Relaxed structures from a DFT study of B on Si's site in SiC (P63mc)

They can include metastable forms and reference structures, such as a clean host or a free molecule. Learned potentials proposed many of the starting structures, and made any amorphous part.

A periodic cell (BC200Si199, net moment 1 μB), relaxed in HSE06:
400
Lattice="15.3638 0 0 -7.6819 13.3055 0 0 0 20.1123" pbc="T T T"
Si 12.291 0.001 0
Si -1.537 2.661 -0.001
Si 1.534 2.656 -0.001
Si 4.609 2.657 -0.001
Si 7.684 2.656 -0.001
Si 10.755 2.661 -0.001
Si -3.073 5.322 -0.001
Si 0 5.322 -0.001
Si 9.218 5.322 -0.001
Si -1.536 7.983 -0.001
Si 1.539 7.982 0
Si 7.679 7.982 0
Si 10.753 7.983 -0.001
Si -3.073 10.642 0.002
Si 0.01 10.64 0.007
Si 3.105 10.634 0.038
Si 6.113 10.634 0.038
Si 9.208 10.64 0.007
Si -4.611 13.301 0.002
Si -1.535 13.301 0.002
Si 1.542 13.298 0.002
Si 7.676 13.298 0.002
C 4.609 7.838 1.834
C 12.291 0.007 1.886
C -1.537 2.663 1.886
C 1.532 2.653 1.885
C 4.609 2.656 1.886
C 7.686 2.653 1.885
C 10.755 2.663 1.886
C -3.073 5.324 1.885
C 0 5.324 1.885
C 3.069 5.31 1.883
C 6.149 5.31 1.883
C 9.218 5.324 1.885
C -4.61 7.984 1.885
C -1.536 7.984 1.885
C 1.536 7.985 1.884
C 7.681 7.985 1.884
C -3.073 10.642 1.888
C 0.029 10.638 1.892
C 3.195 10.593 1.942
C 6.023 10.593 1.942
C 9.189 10.638 1.892
C -4.613 13.3 1.887
C -1.533 13.3 1.887
C 1.546 13.292 1.888
C 7.672 13.292 1.888
Si -0.007 1.768 2.516
Si 3.071 1.769 2.515
Si 6.147 1.769 2.515
Si 9.225 1.768 2.516
Si 12.291 1.779 2.515
Si -1.537 4.437 2.514
Si 1.529 4.429 2.515
Si 4.609 4.432 2.514
Si 7.688 4.429 2.515
Si 10.755 4.437 2.514
Si -3.073 7.099 2.514
Si 0 7.1 2.514
Si 3.053 7.093 2.519
Si 6.165 7.093 2.519
Si 9.218 7.1 2.514
Si -4.621 9.757 2.515
Si -1.525 9.757 2.515
Si 1.587 9.755 2.528
Si 7.631 9.755 2.528
Si -6.152 12.412 2.516
Si -3.073 12.416 2.515
Si 0.006 12.412 2.516
Si 3.09 12.412 2.523
Si 6.127 12.412 2.523
B 4.609 10.083 2.628
C 4.609 9.802 4.265
C 0 1.777 4.407
C 3.072 1.775 4.406
C 6.145 1.775 4.406
C 9.218 1.777 4.407
C 12.291 1.778 4.407
C -1.537 4.438 4.406
C 1.536 4.438 4.405
C 4.609 4.438 4.404
C 7.681 4.438 4.405
C 10.754 4.438 4.406
C -3.073 7.099 4.406
C 0 7.098 4.406
C 3.069 7.103 4.4
C 6.149 7.103 4.4
C 9.218 7.098 4.406
C -4.611 9.759 4.407
C -1.535 9.759 4.407
C 1.537 9.758 4.413
C 7.681 9.758 4.413
C -6.147 12.42 4.407
C -3.073 12.419 4.407
C 0.001 12.42 4.408
C 3.072 12.429 4.408
C 6.146 12.429 4.408
Si 0 0.004 5.028
Si 3.072 0.001 5.027
Si 6.146 0.001 5.027
Si 9.217 0.004 5.028
Si 12.291 0.005 5.031
Si -1.537 2.664 5.028
Si 1.537 2.664 5.027
Si 4.609 2.663 5.026
Si 7.681 2.664 5.027
Si 10.754 2.664 5.028
Si -3.073 5.325 5.027
Si 0 5.325 5.027
Si 3.074 5.328 5.024
Si 6.144 5.328 5.024
Si 9.218 5.325 5.027
Si -4.609 7.985 5.028
Si -1.537 7.985 5.028
Si 1.535 7.986 5.029
Si 4.609 8.021 4.963
Si 7.683 7.986 5.029
Si -6.147 10.645 5.027
Si -3.073 10.645 5.027
Si 0.001 10.645 5.027
Si 3.08 10.646 5.003
Si 6.138 10.646 5.003
C 0 0.003 6.913
C 3.073 0.002 6.913
C 6.145 0.002 6.913
C 9.218 0.003 6.913
C 12.291 0.005 6.915
C -1.536 2.664 6.914
C 1.537 2.664 6.913
C 4.609 2.664 6.912
C 7.681 2.664 6.913
C 10.754 2.664 6.914
C -3.073 5.324 6.914
C 0 5.325 6.913
C 3.073 5.327 6.909
C 6.145 5.327 6.909
C 9.218 5.325 6.913
C -4.609 7.985 6.914
C -1.537 7.985 6.914
C 1.536 7.985 6.913
C 4.609 8.004 6.872
C 7.682 7.985 6.913
C -6.146 10.646 6.913
C -3.073 10.646 6.913
C 0 10.646 6.913
C 3.079 10.646 6.897
C 6.139 10.646 6.897
Si 1.537 0.889 7.542
Si 4.609 0.889 7.542
Si 7.681 0.889 7.542
Si 10.754 0.89 7.543
Si 13.828 0.89 7.543
Si 0 3.551 7.542
Si 3.074 3.553 7.54
Si 6.144 3.553 7.54
Si 9.218 3.551 7.542
Si 12.291 3.551 7.543
Si -1.537 6.211 7.542
Si 1.536 6.212 7.54
Si 4.609 6.225 7.522
Si 7.682 6.212 7.54
Si 10.754 6.211 7.542
Si -3.073 8.872 7.542
Si 0 8.873 7.542
Si 3.075 8.876 7.529
Si 6.143 8.876 7.529
Si 9.218 8.873 7.542
Si -4.61 11.533 7.542
Si -1.536 11.533 7.542
Si 1.539 11.532 7.534
Si 4.609 11.534 7.535
Si 7.678 11.532 7.534
C 1.536 0.889 9.434
C 4.609 0.889 9.434
C 7.681 0.889 9.434
C 10.754 0.889 9.434
C 13.827 0.889 9.434
C 0 3.55 9.434
C 9.218 3.55 9.434
C 12.291 3.55 9.435
C 3.073 3.551 9.432
C 6.145 3.551 9.432
C -1.537 6.211 9.434
C 1.536 6.211 9.432
C 4.609 6.217 9.42
C 7.682 6.211 9.432
C 10.754 6.211 9.434
C -3.073 8.872 9.434
C 0 8.872 9.433
C 3.074 8.873 9.425
C 6.144 8.873 9.425
C 9.218 8.872 9.433
C -4.61 11.533 9.434
C -1.537 11.533 9.434
C 1.538 11.532 9.429
C 4.609 11.533 9.429
C 7.68 11.532 9.429
Si 3.074 5.327 10.049
Si 6.144 5.327 10.049
Si 4.609 7.987 10.049
Si -0.001 0.001 10.053
Si 3.073 0.001 10.055
Si 6.145 0.001 10.055
Si 9.218 0.001 10.054
Si 12.291 0.001 10.054
Si -1.536 2.663 10.056
Si 1.537 2.663 10.055
Si 4.609 2.663 10.054
Si 7.681 2.663 10.055
Si 10.754 2.663 10.056
Si -3.073 5.324 10.056
Si 0 5.324 10.055
Si 9.218 5.324 10.055
Si -4.61 7.985 10.056
Si -1.536 7.985 10.056
Si 1.538 7.986 10.051
Si 7.68 7.986 10.051
Si -6.147 10.646 10.053
Si -3.073 10.646 10.056
Si 0.001 10.646 10.053
Si 3.074 10.646 10.051
Si 6.144 10.646 10.051
C 0 0 11.941
C 3.072 0 11.942
C 6.145 0 11.942
C 9.218 0 11.941
C 12.291 0 11.941
C -1.536 2.662 11.942
C 1.536 2.661 11.941
C 4.609 2.662 11.941
C 7.681 2.661 11.941
C 10.754 2.662 11.942
C -3.073 5.323 11.942
C 0 5.323 11.941
C 3.074 5.324 11.937
C 6.144 5.324 11.937
C 9.218 5.323 11.941
C -4.61 7.985 11.942
C -1.536 7.985 11.942
C 1.537 7.985 11.939
C 4.609 7.985 11.937
C 7.681 7.985 11.939
C -6.146 10.645 11.941
C -3.073 10.645 11.943
C 0 10.645 11.941
C 3.073 10.645 11.939
C 6.145 10.645 11.939
Si 0 1.774 12.57
Si 3.073 1.774 12.57
Si 6.145 1.774 12.57
Si 9.218 1.774 12.57
Si 12.291 1.774 12.57
Si -1.536 4.436 12.57
Si 1.537 4.436 12.568
Si 4.609 4.436 12.568
Si 7.681 4.436 12.568
Si 10.754 4.436 12.57
Si -3.073 7.097 12.571
Si 0.001 7.097 12.569
Si 3.073 7.097 12.567
Si 6.145 7.097 12.567
Si 9.217 7.097 12.569
Si -4.61 9.759 12.571
Si -1.536 9.759 12.571
Si 1.537 9.758 12.569
Si 4.609 9.758 12.568
Si 7.681 9.758 12.569
Si -6.146 12.419 12.571
Si -3.073 12.419 12.571
Si 0 12.419 12.571
Si 3.073 12.418 12.569
Si 6.145 12.418 12.569
C 0 1.772 14.463
C 3.072 1.773 14.463
C 6.145 1.773 14.463
C 9.218 1.772 14.463
C 12.291 1.773 14.462
C -1.537 4.435 14.462
C 1.536 4.434 14.46
C 4.609 4.434 14.46
C 7.682 4.434 14.46
C 10.754 4.435 14.462
C -3.073 7.097 14.463
C 0 7.096 14.462
C 3.073 7.096 14.46
C 6.145 7.096 14.46
C 9.217 7.096 14.462
C -4.61 9.758 14.465
C -1.536 9.758 14.465
C 1.537 9.757 14.462
C 4.609 9.757 14.461
C 7.681 9.757 14.462
C -6.146 12.418 14.464
C -3.073 12.418 14.464
C 0 12.418 14.464
C 3.073 12.418 14.462
C 6.145 12.418 14.462
Si 3.072 -0.001 15.085
Si 6.146 -0.001 15.085
Si 12.291 -0.001 15.084
Si -1.537 2.66 15.084
Si 1.536 2.66 15.083
Si 4.609 2.66 15.083
Si 7.682 2.66 15.083
Si 10.754 2.66 15.084
Si -3.073 5.322 15.083
Si 0 5.322 15.083
Si 3.072 5.321 15.081
Si 6.146 5.321 15.081
Si 9.218 5.322 15.083
Si -4.61 7.983 15.084
Si -1.536 7.983 15.084
Si 1.537 7.983 15.083
Si 4.609 7.983 15.082
Si 7.681 7.983 15.083
Si -3.073 10.644 15.086
Si 0.002 10.644 15.087
Si 3.073 10.644 15.084
Si 6.145 10.644 15.084
Si 9.216 10.644 15.087
Si 1.537 13.303 15.087
Si 7.681 13.303 15.087
C -1.537 2.66 16.97
C 1.535 2.658 16.97
C 4.609 2.658 16.97
C 7.683 2.658 16.97
C 10.755 2.66 16.97
C -3.073 5.321 16.97
C 0 5.321 16.969
C 3.071 5.319 16.967
C 6.146 5.319 16.967
C 9.218 5.321 16.969
C -4.61 7.983 16.97
C -1.536 7.983 16.97
C 1.537 7.982 16.97
C 4.609 7.981 16.97
C 7.681 7.982 16.97
C -3.073 10.644 16.973
C 0.004 10.644 16.976
C 3.075 10.642 16.97
C 6.143 10.642 16.97
C 9.214 10.644 16.976
C -4.61 13.303 16.972
C -1.536 13.303 16.972
C 1.538 13.3 16.975
C 4.609 13.304 16.971
C 7.68 13.3 16.976
Si 1.534 0.883 17.601
Si 4.609 0.884 17.6
Si 7.683 0.883 17.601
Si 10.755 0.886 17.6
Si 13.827 0.886 17.6
Si 0 3.547 17.598
Si 3.072 3.545 17.597
Si 6.146 3.545 17.597
Si 9.218 3.547 17.598
Si 12.291 3.547 17.599
Si -1.536 6.208 17.598
Si 1.537 6.208 17.597
Si 4.609 6.205 17.591
Si 7.681 6.208 17.597
Si 10.754 6.208 17.598
Si -3.073 8.869 17.599
Si 0.001 8.869 17.6
Si 3.073 8.871 17.6
Si 6.145 8.871 17.6
Si 9.217 8.869 17.6
Si -4.612 11.529 17.603
Si -1.534 11.529 17.603
Si 1.544 11.525 17.612
Si 4.609 11.53 17.602
Si 7.673 11.525 17.612
C 1.533 0.881 19.493
C 4.609 0.882 19.492
C 7.685 0.881 19.493
C 10.755 0.887 19.492
C 13.827 0.887 19.492
C 0 3.547 19.49
C 3.071 3.542 19.49
C 6.146 3.542 19.49
C 9.218 3.547 19.49
C 12.291 3.548 19.491
C -1.536 6.208 19.49
C 1.537 6.208 19.49
C 4.609 6.197 19.482
C 7.68 6.208 19.49
C 10.754 6.208 19.49
C -3.073 8.868 19.491
C 0.002 8.868 19.492
C 3.075 8.871 19.492
C 6.143 8.871 19.492
C 9.216 8.868 19.492
C -4.614 11.526 19.496
C -1.532 11.526 19.496
C 1.555 11.519 19.512
C 4.609 11.535 19.491
C 7.663 11.519 19.512
Si 3.071 5.318 20.109
Si 6.146 5.318 20.109
Si 4.609 7.984 20.094

A periodic cell (BC200Si199, charge -1), relaxed in HSE06:
400
Lattice="15.3638 0 0 -7.6819 13.3055 0 0 0 20.1123" pbc="T T T"
Si 3.071 -0.001 0.002
Si 6.147 -0.001 0.002
Si 1.536 2.661 0.002
Si 4.609 2.663 0.002
Si 7.682 2.661 0.002
Si 10.754 2.659 0.001
Si 13.827 2.659 0.001
Si -3.073 5.322 0
Si 0.001 5.324 0.001
Si 3.076 5.331 0.006
Si 6.141 5.331 0.006
Si 9.216 5.324 0.001
Si -1.535 7.985 0.001
Si 1.541 7.987 0.004
Si 4.609 8.009 0.048
Si 7.676 7.987 0.004
Si 10.752 7.985 0.001
Si -3.073 10.645 0.002
Si 0.009 10.644 0.006
Si 3.095 10.632 0.048
Si 6.123 10.632 0.048
Si 9.209 10.644 0.006
Si 1.541 13.298 0.006
Si 4.609 13.299 0.004
Si 7.676 13.298 0.006
C 3.07 -0.001 1.887
C 12.291 0 1.885
C 1.535 2.662 1.887
C 4.609 2.664 1.887
C 7.683 2.662 1.887
C 10.755 2.66 1.886
C 13.826 2.66 1.886
C -3.073 5.322 1.886
C 0 5.324 1.886
C 3.078 5.341 1.889
C 6.139 5.341 1.889
C 9.217 5.324 1.886
C -1.536 7.983 1.886
C 1.536 7.984 1.885
C 7.681 7.984 1.885
C 10.753 7.983 1.886
C 4.609 8.1 1.928
C -3.073 10.643 1.887
C 0.018 10.641 1.889
C 3.173 10.587 1.928
C 6.045 10.587 1.928
C 9.199 10.641 1.889
C -1.534 13.304 1.887
C 1.549 13.291 1.889
C 7.669 13.291 1.889
Si -0.005 1.765 2.513
Si 3.072 1.775 2.514
Si 6.146 1.775 2.514
Si 9.223 1.765 2.513
Si 12.291 1.766 2.513
Si -1.535 4.434 2.513
Si 1.542 4.444 2.513
Si 4.609 4.446 2.513
Si 7.676 4.444 2.513
Si 10.753 4.434 2.513
Si -3.073 7.098 2.513
Si 0.007 7.101 2.513
Si 3.099 7.141 2.511
Si 6.118 7.141 2.511
Si 9.211 7.101 2.513
Si -4.62 9.758 2.513
Si -1.526 9.758 2.513
Si 1.588 9.759 2.511
B 4.609 9.758 2.51
Si 7.629 9.759 2.511
Si -6.155 12.413 2.513
Si -3.073 12.418 2.514
Si 0.009 12.413 2.513
Si 3.097 12.373 2.511
Si 6.12 12.373 2.511
C 4.609 9.758 4.286
C -0.001 1.773 4.406
C 3.072 1.774 4.406
C 6.145 1.774 4.406
C 9.218 1.773 4.406
C 12.291 1.774 4.406
C -1.537 4.435 4.406
C 1.537 4.436 4.406
C 4.609 4.437 4.406
C 7.681 4.436 4.406
C 10.754 4.435 4.406
C -3.073 7.097 4.406
C 0 7.097 4.406
C 3.071 7.099 4.404
C 6.146 7.099 4.404
C 9.218 7.097 4.406
C -4.611 9.758 4.406
C -1.536 9.758 4.406
C 1.537 9.756 4.404
C 7.68 9.756 4.404
C -6.147 12.418 4.406
C -3.073 12.419 4.406
C 0.001 12.418 4.406
C 3.075 12.419 4.405
C 6.143 12.419 4.404
Si 3.07 -0.001 5.024
Si 6.147 -0.001 5.024
Si 1.535 2.662 5.024
Si 4.609 2.664 5.024
Si 7.683 2.662 5.024
Si 10.755 2.66 5.024
Si 13.826 2.66 5.024
Si -3.073 5.322 5.025
Si 0.001 5.324 5.024
Si 3.073 5.331 5.021
Si 6.144 5.331 5.021
Si 9.217 5.324 5.024
Si -1.535 7.984 5.024
Si 1.541 7.986 5.021
Si 4.609 8.018 4.983
Si 7.677 7.986 5.021
Si 10.752 7.984 5.024
Si -3.073 10.643 5.024
Si 0.008 10.641 5.021
Si 3.102 10.628 4.983
Si 6.115 10.628 4.983
Si 9.21 10.641 5.021
Si 1.543 13.3 5.021
Si 4.609 13.3 5.021
Si 7.675 13.3 5.021
C 3.072 0 6.912
C 6.145 0 6.912
C 9.219 0 6.911
C 12.291 0.001 6.912
C 15.362 0 6.911
C -1.537 2.661 6.913
C 1.536 2.661 6.912
C 4.609 2.662 6.912
C 7.682 2.661 6.912
C 10.754 2.661 6.913
C -3.073 5.322 6.913
C 0 5.322 6.913
C 3.072 5.324 6.911
C 6.145 5.324 6.911
C 9.218 5.322 6.913
C -4.61 7.984 6.913
C -1.537 7.984 6.913
C 1.536 7.983 6.912
C 4.609 7.991 6.893
C 7.682 7.983 6.912
C -3.073 10.645 6.912
C 0.001 10.644 6.911
C 3.079 10.641 6.893
C 6.139 10.641 6.893
C 9.217 10.644 6.911
Si 1.534 0.886 7.538
Si 4.609 0.887 7.539
Si 7.683 0.886 7.538
Si 10.755 0.885 7.538
Si 13.826 0.885 7.538
Si 0 3.548 7.54
Si 9.218 3.548 7.54
Si 12.291 3.548 7.54
Si 3.073 3.551 7.538
Si 6.145 3.551 7.538
Si -1.536 6.21 7.54
Si 1.537 6.211 7.538
Si 4.609 6.219 7.528
Si 7.68 6.211 7.538
Si 10.754 6.21 7.54
Si -3.073 8.871 7.54
Si 0.002 8.871 7.538
Si 3.077 8.873 7.529
Si 6.141 8.873 7.529
Si 9.216 8.871 7.538
Si -4.612 11.531 7.538
Si -1.535 11.531 7.538
Si 1.544 11.527 7.528
Si 4.609 11.527 7.529
Si 7.673 11.527 7.528
C 1.536 0.887 9.433
C 4.609 0.887 9.433
C 7.682 0.887 9.433
C 10.754 0.887 9.433
C 13.827 0.887 9.433
C 0 3.548 9.434
C 3.072 3.549 9.433
C 6.145 3.549 9.433
C 9.218 3.548 9.434
C 12.291 3.548 9.434
C -1.537 6.209 9.434
C 1.536 6.21 9.433
C 4.609 6.212 9.427
C 7.682 6.21 9.433
C 10.754 6.209 9.434
C -3.073 8.871 9.434
C 0 8.87 9.433
C 3.073 8.871 9.428
C 6.145 8.871 9.428
C 9.218 8.87 9.433
C -4.61 11.532 9.433
C -1.536 11.532 9.433
C 1.538 11.53 9.427
C 4.609 11.531 9.428
C 7.679 11.53 9.427
Si 4.609 7.985 10.049
Si 3.074 10.644 10.049
Si 6.144 10.644 10.049
Si 3.072 0 10.053
Si 6.146 0 10.053
Si -1.537 2.66 10.054
Si 1.536 2.661 10.053
Si 4.609 2.662 10.053
Si 7.681 2.661 10.053
Si 10.754 2.66 10.054
Si -3.073 5.322 10.054
Si 0 5.323 10.054
Si 3.074 5.324 10.051
Si 6.144 5.324 10.051
Si 9.217 5.323 10.054
Si -4.61 7.984 10.054
Si -1.536 7.984 10.054
Si 1.538 7.985 10.051
Si 7.68 7.985 10.051
Si -3.073 10.645 10.053
Si 0.002 10.645 10.051
Si 9.216 10.645 10.051
Si 1.537 13.304 10.051
Si 4.609 13.304 10.051
Si 7.681 13.304 10.051
C 0 -0.001 11.939
C 3.072 0 11.941
C 6.145 0 11.941
C 9.218 -0.001 11.94
C 12.291 0 11.939
C -1.537 2.661 11.941
C 1.536 2.661 11.941
C 4.609 2.661 11.941
C 7.681 2.661 11.941
C 10.754 2.661 11.941
C -3.073 5.322 11.941
C 0 5.322 11.941
C 3.073 5.323 11.94
C 6.144 5.323 11.94
C 9.218 5.322 11.941
C -4.61 7.984 11.941
C -1.537 7.984 11.941
C 1.537 7.984 11.94
C 4.609 7.984 11.938
C 7.681 7.984 11.94
C -6.147 10.645 11.94
C -3.073 10.645 11.941
C 0 10.645 11.94
C 3.073 10.645 11.938
C 6.145 10.645 11.938
Si 0 1.773 12.57
Si 3.072 1.774 12.57
Si 6.145 1.774 12.57
Si 9.218 1.773 12.57
Si 12.291 1.773 12.57
Si -1.536 4.435 12.57
Si 1.537 4.436 12.57
Si 4.609 4.436 12.57
Si 7.68 4.436 12.57
Si 10.754 4.435 12.57
Si -3.073 7.097 12.57
Si 0.001 7.097 12.57
Si 3.073 7.097 12.569
Si 6.144 7.097 12.569
Si 9.217 7.097 12.57
Si -4.61 9.758 12.57
Si -1.536 9.758 12.57
Si 1.537 9.758 12.569
Si 4.609 9.758 12.569
Si 7.681 9.758 12.569
Si -6.147 12.418 12.57
Si -3.073 12.419 12.57
Si 0 12.418 12.57
Si 3.073 12.418 12.569
Si 6.145 12.418 12.569
C 0 1.773 14.463
C 3.073 1.774 14.463
C 6.145 1.774 14.463
C 9.218 1.773 14.463
C 12.291 1.774 14.462
C -1.537 4.435 14.462
C 1.537 4.436 14.463
C 4.609 4.436 14.463
C 7.68 4.436 14.463
C 10.754 4.435 14.462
C -3.073 7.097 14.462
C 0 7.097 14.462
C 3.073 7.097 14.462
C 6.145 7.097 14.462
C 9.217 7.097 14.462
C -4.61 9.758 14.463
C -1.536 9.758 14.463
C 1.536 9.758 14.462
C 4.609 9.758 14.461
C 7.681 9.758 14.462
C -6.146 12.419 14.463
C -3.073 12.419 14.463
C 0 12.419 14.463
C 3.072 12.418 14.462
C 6.145 12.418 14.462
Si 3.072 0 15.086
Si 6.146 0 15.086
Si 12.291 -0.001 15.086
Si -1.537 2.661 15.085
Si 1.536 2.661 15.086
Si 4.609 2.662 15.086
Si 7.681 2.661 15.086
Si 10.754 2.661 15.085
Si -3.073 5.322 15.084
Si 0 5.323 15.085
Si 3.074 5.324 15.087
Si 6.144 5.324 15.087
Si 9.217 5.323 15.085
Si -4.61 7.984 15.085
Si -1.536 7.984 15.085
Si 1.537 7.984 15.086
Si 4.609 7.984 15.087
Si 7.68 7.984 15.086
Si -3.073 10.645 15.086
Si 0.001 10.645 15.087
Si 3.073 10.644 15.087
Si 6.144 10.644 15.087
Si 9.216 10.645 15.087
Si 1.537 13.304 15.087
Si 7.681 13.304 15.087
C 3.072 0 16.971
C 6.145 0 16.971
C 12.291 -0.001 16.971
C -1.537 2.661 16.97
C 1.536 2.661 16.971
C 4.609 2.662 16.971
C 7.681 2.661 16.971
C 10.754 2.661 16.97
C -3.073 5.322 16.969
C 0 5.323 16.97
C 3.074 5.325 16.973
C 6.143 5.325 16.973
C 9.217 5.323 16.97
C -4.61 7.984 16.97
C -1.536 7.984 16.97
C 1.537 7.984 16.971
C 4.609 7.985 16.97
C 7.68 7.984 16.971
C -3.073 10.645 16.971
C 0.002 10.645 16.973
C 3.074 10.644 16.97
C 6.143 10.644 16.97
C 9.215 10.645 16.973
C 1.537 13.303 16.973
C 7.681 13.303 16.973
Si 1.534 0.886 17.603
Si 4.609 0.887 17.602
Si 7.683 0.886 17.603
Si 10.755 0.886 17.602
Si 13.826 0.886 17.602
Si -0.001 3.548 17.601
Si 9.218 3.548 17.6
Si 12.291 3.548 17.6
Si 3.073 3.551 17.603
Si 6.145 3.551 17.603
Si -1.536 6.21 17.6
Si 1.537 6.211 17.602
Si 4.609 6.218 17.612
Si 7.68 6.211 17.602
Si 10.754 6.21 17.6
Si -3.073 8.87 17.6
Si 0.001 8.871 17.602
Si 3.075 8.872 17.609
Si 6.142 8.872 17.609
Si 9.216 8.871 17.602
Si -4.612 11.531 17.603
Si -1.535 11.531 17.603
Si 1.543 11.527 17.612
Si 4.609 11.528 17.609
Si 7.674 11.527 17.612
C 1.533 0.886 19.494
C 4.609 0.887 19.493
C 7.684 0.886 19.494
C 10.755 0.887 19.491
C 13.826 0.887 19.491
C -0.001 3.549 19.491
C 9.218 3.549 19.491
C 12.291 3.548 19.49
C 3.072 3.552 19.494
C 6.145 3.551 19.494
C -1.537 6.209 19.49
C 1.536 6.21 19.491
C 4.609 6.224 19.505
C 7.681 6.21 19.491
C 10.754 6.209 19.49
C -3.073 8.87 19.491
C 0 8.87 19.491
C 3.074 8.871 19.493
C 6.143 8.871 19.493
C 9.217 8.87 19.491
C -4.612 11.53 19.494
C -1.534 11.53 19.493
C 1.549 11.524 19.505
C 4.609 11.53 19.493
C 7.669 11.524 19.505
